Relaxed structures from a DFT study of these cases:
- C in place of one Ni atom 0.3 Å below the Ni/Si-terminated NiSi(111) surface; axes b < a < c
- C in place of one Ni atom 0.5 Å below the Ni/Si-terminated NiSi(111) surface; axes b < a < c
- C in place of one Ni atom 1.7 Å below the Ni/Si-terminated NiSi(111) surface; axes b < a < c
- C in place of one Ni atom 4.0 Å below the Ni/Si-terminated NiSi(111) surface; axes b < a < c

They can include metastable forms, forms that only their symmetry keeps from distorting, and reference structures, such as a clean host or a free molecule. Many lattices were held, and may come from another functional. Learned potentials proposed many of the starting structures, and made any amorphous part.

A slab (1 C, 35 Ni and 40 Si atoms), relaxed in rev-vdW-DF2 with the first 26 atoms held:
76
Lattice="10.154 0 0 -0.47 7.5943 0 0 0 24.3" pbc="T T F"
Si 8.977 0.833 5.5
Si 3.665 4.63 5.5
Ni 1.128 0.699 5.714
Ni 5.97 4.496 5.714
Si 5.958 2.223 5.849
Si 0.646 6.02 5.849
Si 3.379 1.497 5.925
Si 8.221 5.294 5.925
Ni 8.209 3.022 6.06
Ni 2.897 6.819 6.06
Si 0.36 2.887 6.274
Si 5.202 6.684 6.274
Ni 7.278 0.711 7.01
Ni 1.966 4.508 7.01
Ni 4.285 3.147 7.279
Ni 9.127 6.944 7.279
Si 1.049 0.97 8.015
Si 5.891 4.768 8.015
Ni 3.354 0.836 8.229
Ni 8.196 4.633 8.229
Si 5.605 1.635 8.44
Si 8.184 2.361 8.365
Si 0.293 5.432 8.44
Si 2.872 6.158 8.365
Ni 0.281 3.159 8.575
Ni 5.123 6.956 8.575
Si 2.582 3.019 8.769
Si 7.432 6.815 8.774
Ni 4.183 4.65 9.545
Ni 9.505 0.867 9.562
Ni 6.495 3.287 9.803
Ni 1.187 7.098 9.8
Si 3.238 1.138 10.525
Si 8.088 4.906 10.537
Ni 5.557 0.996 10.741
Ni 0.248 4.798 10.77
Si 0.199 2.539 10.909
Si 5.073 6.314 10.868
Si 7.807 1.783 10.964
Si 2.498 5.581 10.961
Ni 2.457 3.306 11.088
Ni 7.319 7.091 11.076
Si 4.773 3.164 11.295
Si 9.633 6.969 11.299
Ni 1.53 1.03 12.035
Ni 6.362 4.776 12.015
Ni 3.389 7.272 12.291
Ni 8.661 3.445 12.371
Si 5.413 1.338 13.05
Si 0.11 5.111 13.091
Ni 7.73 1.106 13.222
Ni 2.417 4.96 13.255
Si 2.419 2.688 13.422
Si 4.657 5.682 13.379
Si 7.228 6.435 13.367
Si 9.993 1.923 13.478
Ni 4.676 3.456 13.584
Ni 9.479 7.262 13.573
Si 1.679 7.18 13.798
Si 6.992 3.269 14.001
Ni 8.547 5.049 14.666
Ni 5.409 7.382 14.65
Ni 3.789 1.332 14.768
Ni 0.612 3.638 14.85
Ni 4.511 5.146 15.621
Si 2.148 5.232 15.63
Si 7.7 0.829 15.659
Ni 9.932 1.318 15.734
Si 6.678 5.831 15.839
Si 1.947 2.181 15.915
C 6.941 2.547 15.949
Si 5.113 2.994 15.856
Si 9.607 6.644 15.894
Ni 1.49 7.516 16.006
Si 8.67 3.234 16.1
Si 3.71 7.15 16.251

A slab (1 C, 35 Ni and 40 Si atoms), relaxed in rev-vdW-DF2 with the first 26 atoms held:
76
Lattice="10.154 0 0 -0.47 7.5943 0 0 0 24.3" pbc="T T F"
Si 8.977 0.833 5.5
Si 3.665 4.63 5.5
Ni 1.128 0.699 5.714
Ni 5.97 4.496 5.714
Si 5.958 2.223 5.849
Si 0.646 6.02 5.849
Si 3.379 1.497 5.925
Si 8.221 5.294 5.925
Ni 8.209 3.022 6.06
Ni 2.897 6.819 6.06
Si 0.36 2.887 6.274
Si 5.202 6.684 6.274
Ni 7.278 0.711 7.01
Ni 1.966 4.508 7.01
Ni 4.285 3.147 7.279
Ni 9.127 6.944 7.279
Si 1.049 0.97 8.015
Si 5.891 4.768 8.015
Ni 3.354 0.836 8.229
Ni 8.196 4.633 8.229
Si 5.605 1.635 8.44
Si 8.184 2.361 8.365
Si 0.293 5.432 8.44
Si 2.872 6.158 8.365
Ni 0.281 3.159 8.575
Ni 5.123 6.956 8.575
Si 2.585 3.024 8.773
Si 7.427 6.816 8.779
Ni 9.504 0.849 9.546
Ni 4.192 4.653 9.549
Ni 6.498 3.292 9.813
Ni 1.182 7.092 9.805
Si 3.239 1.142 10.517
Si 8.078 4.935 10.529
Ni 0.248 4.793 10.73
Ni 5.563 1.008 10.766
Si 7.815 1.761 10.95
Si 0.209 2.523 10.887
Si 5.066 6.322 10.891
Si 2.5 5.575 10.951
Ni 2.469 3.308 11.091
Ni 7.311 7.092 11.11
Si 4.782 3.18 11.303
Si 9.626 6.964 11.312
Ni 1.516 1.008 12.033
Ni 6.384 4.828 12.081
Ni 8.676 3.437 12.261
Ni 3.368 7.263 12.268
Si 0.157 5.056 13.032
Si 5.413 1.272 13.102
Ni 7.724 1.134 13.262
Ni 2.456 4.953 13.264
Si 2.347 2.682 13.389
Si 9.948 1.915 13.504
Si 4.695 5.782 13.47
Si 7.22 6.486 13.476
Ni 4.611 3.479 13.576
Ni 9.482 7.223 13.615
Si 6.909 3.278 13.753
Si 1.653 7.116 13.772
Ni 8.573 4.911 14.425
Ni 3.66 1.192 14.515
Ni 0.688 3.586 14.823
Ni 5.546 7.446 14.907
C 7.43 3.576 15.561
Si 2.072 5.229 15.648
Ni 9.826 1.259 15.74
Si 7.558 1.521 15.654
Ni 4.446 5.223 15.653
Si 3.958 3.094 15.864
Si 1.86 1.998 16.049
Si 9.238 6.528 15.965
Ni 1.257 7.354 15.966
Si 6.791 5.305 16.086
Si 3.549 7.221 16.203
Si 9.142 3.417 16.459

A slab (1 C, 35 Ni and 40 Si atoms), relaxed in rev-vdW-DF2 with the first 26 atoms held:
76
Lattice="10.154 0 0 -0.47 7.5943 0 0 0 24.3" pbc="T T F"
Si 8.977 0.833 5.5
Si 3.665 4.63 5.5
Ni 1.128 0.699 5.714
Ni 5.97 4.496 5.714
Si 5.958 2.223 5.849
Si 0.646 6.02 5.849
Si 3.379 1.497 5.925
Si 8.221 5.294 5.925
Ni 8.209 3.022 6.06
Ni 2.897 6.819 6.06
Si 0.36 2.887 6.274
Si 5.202 6.684 6.274
Ni 7.278 0.711 7.01
Ni 1.966 4.508 7.01
Ni 4.285 3.147 7.279
Ni 9.127 6.944 7.279
Si 1.049 0.97 8.015
Si 5.891 4.768 8.015
Ni 3.354 0.836 8.229
Ni 8.196 4.633 8.229
Si 5.605 1.635 8.44
Si 8.184 2.361 8.365
Si 0.293 5.432 8.44
Si 2.872 6.158 8.365
Ni 0.281 3.159 8.575
Ni 5.123 6.956 8.575
Si 2.585 3.023 8.765
Si 7.428 6.818 8.777
Ni 4.193 4.653 9.547
Ni 9.504 0.851 9.562
Ni 6.501 3.296 9.796
Ni 1.174 7.096 9.801
Si 3.245 1.142 10.51
Si 8.094 4.926 10.534
Ni 5.566 1.005 10.738
Ni 0.254 4.806 10.769
Si 0.213 2.53 10.906
Si 2.504 5.585 10.929
Si 5.06 6.329 10.882
Si 7.809 1.766 10.961
Ni 2.473 3.309 11.071
Ni 7.314 7.088 11.093
Si 4.793 3.179 11.301
Si 9.631 6.984 11.356
Ni 1.543 1.023 12.021
Ni 6.374 4.829 12.032
Ni 8.687 3.437 12.282
Ni 3.38 7.27 12.261
Si 5.458 1.296 13.055
Si 0.097 5.112 13.092
Ni 7.747 1.162 13.244
Ni 2.413 4.951 13.195
Si 2.389 2.689 13.395
Si 7.265 6.486 13.442
Si 10.016 1.933 13.509
Si 4.665 5.762 13.482
Ni 4.655 3.49 13.57
Ni 9.517 7.274 13.703
Si 6.963 3.336 13.769
Si 1.681 7.127 13.766
Ni 3.732 1.214 14.513
Ni 8.545 4.898 14.563
Ni 0.771 3.629 14.837
Ni 5.537 7.451 14.84
Si 2.256 5.236 15.588
Ni 4.606 5.263 15.731
Si 7.004 1.551 15.914
Si 4.494 3.029 15.949
Ni 6.671 3.802 15.924
Ni 1.338 7.476 15.926
Si 2.099 2.131 15.996
Si 9.079 3.184 16.042
Si 7.049 6.066 15.954
Si 9.164 7.563 16.125
Si 3.61 7.238 16.225
C 8.707 1.505 16.572

A slab (1 C, 35 Ni and 40 Si atoms), relaxed in rev-vdW-DF2 with the first 26 atoms held:
76
Lattice="10.154 0 0 -0.47 7.5943 0 0 0 24.3" pbc="T T F"
Si 8.977 0.833 5.5
Si 3.665 4.63 5.5
Ni 1.128 0.699 5.714
Ni 5.97 4.496 5.714
Si 5.958 2.223 5.849
Si 0.646 6.02 5.849
Si 3.379 1.497 5.925
Si 8.221 5.294 5.925
Ni 8.209 3.022 6.06
Ni 2.897 6.819 6.06
Si 0.36 2.887 6.274
Si 5.202 6.684 6.274
Ni 7.278 0.711 7.01
Ni 1.966 4.508 7.01
Ni 4.285 3.147 7.279
Ni 9.127 6.944 7.279
Si 1.049 0.97 8.015
Si 5.891 4.768 8.015
Ni 3.354 0.836 8.229
Ni 8.196 4.633 8.229
Si 5.605 1.635 8.44
Si 8.184 2.361 8.365
Si 0.293 5.432 8.44
Si 2.872 6.158 8.365
Ni 0.281 3.159 8.575
Ni 5.123 6.956 8.575
Si 2.584 3.021 8.784
Si 7.426 6.818 8.777
Ni 9.499 0.854 9.545
Ni 4.194 4.646 9.548
Ni 6.499 3.29 9.797
Ni 1.182 7.092 9.8
Si 3.224 1.124 10.541
Si 8.096 4.926 10.519
Ni 5.558 0.997 10.736
Ni 0.26 4.804 10.782
Si 0.221 2.52 10.889
Si 2.514 5.579 10.936
Si 5.054 6.33 10.882
Si 7.808 1.77 10.968
Ni 2.462 3.292 11.113
Ni 7.322 7.092 11.101
Si 4.783 3.154 11.291
Si 9.633 6.988 11.298
Ni 6.359 4.803 11.995
Ni 1.526 1.022 12.092
Ni 8.706 3.451 12.272
Ni 3.378 7.254 12.298
Si 5.475 1.273 13.058
Si 0.143 5.122 13.089
Ni 2.432 4.967 13.21
Ni 7.765 1.14 13.256
Si 7.248 6.407 13.402
Si 2.437 2.67 13.455
Si 4.658 5.716 13.474
Si -0.11 2.058 13.57
Ni 4.664 3.462 13.562
Ni 9.473 7.306 13.57
Si 6.983 3.396 13.763
Si 1.675 7.141 13.858
Ni 3.813 1.175 14.587
Ni 8.639 4.936 14.574
Ni 5.561 7.349 14.806
Ni 0.921 3.705 14.883
C 9.096 1.182 15.098
Si 7.239 1.417 15.583
Si 2.466 5.217 15.616
Ni 4.808 5.175 15.753
Si 4.6 2.98 15.956
Si 9.209 3.035 15.952
Ni 6.886 3.615 15.997
Si 7.08 5.952 15.991
Si 9.391 7.203 15.953
Si 2.207 2.135 16.074
Ni 1.568 7.434 16.072
Si 3.817 7.187 16.338

A slab (1 C, 35 Ni and 40 Si atoms), relaxed in rev-vdW-DF2 with the first 26 atoms held:
76
Lattice="10.154 0 0 -0.47 7.5943 0 0 0 24.3" pbc="T T F"
Si 8.977 0.833 5.5
Si 3.665 4.63 5.5
Ni 1.128 0.699 5.714
Ni 5.97 4.496 5.714
Si 5.958 2.223 5.849
Si 0.646 6.02 5.849
Si 3.379 1.497 5.925
Si 8.221 5.294 5.925
Ni 8.209 3.022 6.06
Ni 2.897 6.819 6.06
Si 0.36 2.887 6.274
Si 5.202 6.684 6.274
Ni 7.278 0.711 7.01
Ni 1.966 4.508 7.01
Ni 4.285 3.147 7.279
Ni 9.127 6.944 7.279
Si 1.049 0.97 8.015
Si 5.891 4.768 8.015
Ni 3.354 0.836 8.229
Ni 8.196 4.633 8.229
Si 5.605 1.635 8.44
Si 8.184 2.361 8.365
Si 0.293 5.432 8.44
Si 2.872 6.158 8.365
Ni 0.281 3.159 8.575
Ni 5.123 6.956 8.575
Si 2.583 3.02 8.768
Si 7.426 6.821 8.772
Ni 4.19 4.645 9.541
Ni 9.505 0.849 9.551
Ni 6.478 3.29 9.806
Ni 1.19 7.092 9.812
Si 3.244 1.147 10.526
Si 8.069 4.941 10.513
Ni 0.231 4.794 10.725
Ni 5.558 1.022 10.819
Si 7.804 1.77 10.93
Si 0.213 2.518 10.897
Si 2.487 5.551 10.947
Si 5.052 6.333 10.876
Ni 2.442 3.3 11.077
Ni 7.306 7.094 11.09
Si 4.764 3.19 11.331
Si 9.636 6.965 11.32
Ni 6.355 4.812 12.021
Ni 1.55 1.029 12.072
Ni 8.671 3.459 12.241
Ni 3.357 7.25 12.241
Si 0.162 5.022 13.067
Ni 7.654 1.14 13.188
Si 5.244 1.301 13.222
Ni 2.466 4.933 13.269
Si 2.533 2.647 13.417
Si 7.25 6.463 13.394
Si 9.927 1.935 13.461
Si 4.678 5.771 13.464
Ni 4.68 3.509 13.629
Ni 9.495 7.232 13.597
Si 1.666 7.097 13.734
Si 6.982 3.323 13.751
Ni 8.58 4.943 14.515
Ni 5.574 7.418 14.802
Ni 0.811 3.539 14.877
Si 7.486 1.447 15.592
Ni 9.866 1.347 15.687
Si 2.28 5.144 15.748
Ni 4.568 5.341 15.801
Si 4.018 0.039 15.883
Si 1.962 1.848 15.894
Ni 6.803 3.69 15.947
Ni 1.189 7.168 15.863
Si 6.89 5.945 15.97
Si 9.137 6.736 16.024
Si 4.676 3.133 16.085
Si 9.042 3.381 16.233
C 3.654 1.724 16.555

A slab (1 C, 35 Ni and 40 Si atoms), relaxed in rev-vdW-DF2 with the first 26 atoms held:
76
Lattice="10.154 0 0 -0.47 7.5943 0 0 0 24.3" pbc="T T F"
Si 8.977 0.833 5.5
Si 3.665 4.63 5.5
Ni 1.128 0.699 5.714
Ni 5.97 4.496 5.714
Si 5.958 2.223 5.849
Si 0.646 6.02 5.849
Si 3.379 1.497 5.925
Si 8.221 5.294 5.925
Ni 8.209 3.022 6.06
Ni 2.897 6.819 6.06
Si 0.36 2.887 6.274
Si 5.202 6.684 6.274
Ni 7.278 0.711 7.01
Ni 1.966 4.508 7.01
Ni 4.285 3.147 7.279
Ni 9.127 6.944 7.279
Si 1.049 0.97 8.015
Si 5.891 4.768 8.015
Ni 3.354 0.836 8.229
Ni 8.196 4.633 8.229
Si 5.605 1.635 8.44
Si 8.184 2.361 8.365
Si 0.293 5.432 8.44
Si 2.872 6.158 8.365
Ni 0.281 3.159 8.575
Ni 5.123 6.956 8.575
Si 2.579 3.025 8.776
Si 7.435 6.805 8.764
Ni 9.512 0.888 9.603
Ni 4.192 4.641 9.555
Ni 6.515 3.28 9.81
Ni 1.168 7.085 9.816
Si 3.208 1.155 10.517
Si 8.092 4.899 10.526
Ni 5.543 1.018 10.724
Ni 0.236 4.82 10.783
Si 5.001 6.364 10.849
Si 7.782 1.736 10.958
Si 0.088 2.592 11.025
Si 2.496 5.572 10.958
Ni 7.292 7.063 11.044
Ni 2.423 3.305 11.098
Si 4.764 3.162 11.316
Si 9.604 6.954 11.341
Ni 6.286 4.84 11.911
Ni 1.504 1.024 12.052
Ni 3.369 7.284 12.255
C 8.648 2.526 12.477
Si 5.523 1.243 13.043
Si 0.212 5.048 13.122
Ni 7.769 0.906 13.272
Ni 2.535 4.915 13.27
Si 2.53 2.655 13.393
Si 4.721 5.745 13.413
Si 7.363 6.276 13.358
Si 7.42 3.585 13.456
Si -0.095 1.877 13.569
Ni 4.897 3.423 13.593
Ni 9.586 7.201 13.641
Si 1.736 7.096 13.809
Ni 3.83 1.145 14.523
Ni 8.735 5.045 14.766
Ni 5.665 7.359 14.805
Ni 0.829 3.578 14.851
Si 7.698 1.316 15.584
Ni 4.703 5.128 15.621
Ni 6.81 3.526 15.685
Si 2.32 5.179 15.651
Ni -0.084 1.364 15.789
Si 4.611 2.897 15.891
Si 2.208 2.111 15.997
Si 6.92 5.854 15.963
Si 9.535 6.759 16.042
Ni 1.556 7.428 16.015
Si 3.803 7.134 16.237
Si 9.036 3.313 16.255
